Computed properties of Bi2Sb4O8BrCl (I4/mmm)

This crystal was modelled from InSb2O4Br (P4/mmm; itself a constructed crystal) by replacing 50% of the Br by Cl in an ordered pattern, then replacing In by Bi.

Structure relaxed by r2SCAN in the program VASP. Also run on that structure: G0W0@HSE06 (VASP). Relaxed separately: PBEsol (VASP).

Computing times, on virtual CPUs of a shared Intel Xeon server
Method | k-points | One run
r2SCAN (VASP) | 5×5×5 | 3.9 min on 2 CPUs
PBEsol (VASP) | 5×5×5 | 4.5 min on 1 CPU
rSCAN (VASP) | 5×5×5 | 5.3 min on 2 CPUs
TASK (VASP) | 5×5×5 | 3.2 min on 2 CPUs
HSE06 (VASP) | 3×3×3 | 9.8 min on 16 CPUs
G0W0@HSE06 (VASP) | 2×2×2 | 27 min on 16 CPUs
evGW@r2SCAN (VASP) | 2×2×2 | 16 min on 16 CPUs
One run is the wall time to compute the 16-atom cell from scratch, at fixed geometry with those k-points, plus any analysis of its bands, orbitals and charges, which differs between methods. Semilocal runs correct the energies, forces and stresses of HSE06 (VASP) for a coarse k-mesh, and a single run's time leaves them out.

The G0W0@HSE06 gap is rough, as its basis and k-mesh aren't fully converged. Spin-orbit coupling is left out of the properties listed below, though the crystal holds Bi and Sb. The formation energy's elemental references include the Br2 molecule.

{"space_group": "I4/mmm (No. 139)", "abc_angstrom": [5.421, 5.421, 18.168], "angles": [90, 90, 90], "sites": [["O", "16m", 0.2494, 0.2494, 0.166], ["Cl", "2a", 0, 0, 0], ["Br", "2b", 0, 0, 0.5], ["Bi", "4e", 0, 0, 0.2487], ["Sb", "8g", 0, 0.5, 0.1098]]}

Property | Method and value
Band gap (eV) | r2SCAN gives 1.01, G0W0@HSE06 gives 1.88, PBEsol gives 0.56
Formation energy (eV/atom) | r2SCAN gives −1.328, PBEsol gives −1.310
Volume per atom (Å³) | r2SCAN gives 16.68, PBEsol gives 16.28
Mean static permittivity | PBEsol gives 56.5

In r2SCAN the gap is indirect; the valence edge is mainly O p, Br p and Sb s; the conduction edge is mainly Sb p. evGW@r2SCAN tends to overestimate gaps. The self-consistent evGW@r2SCAN in the program VASP gives a band gap of 1.69 eV.

At 0 K, PBEsol finds no imaginary vibration at the zone centre, though the machine-learned potential SevenNet-l3i5 finds it unstable, with imaginary vibration in a supercell of 64 atoms (down to 38i cm⁻¹).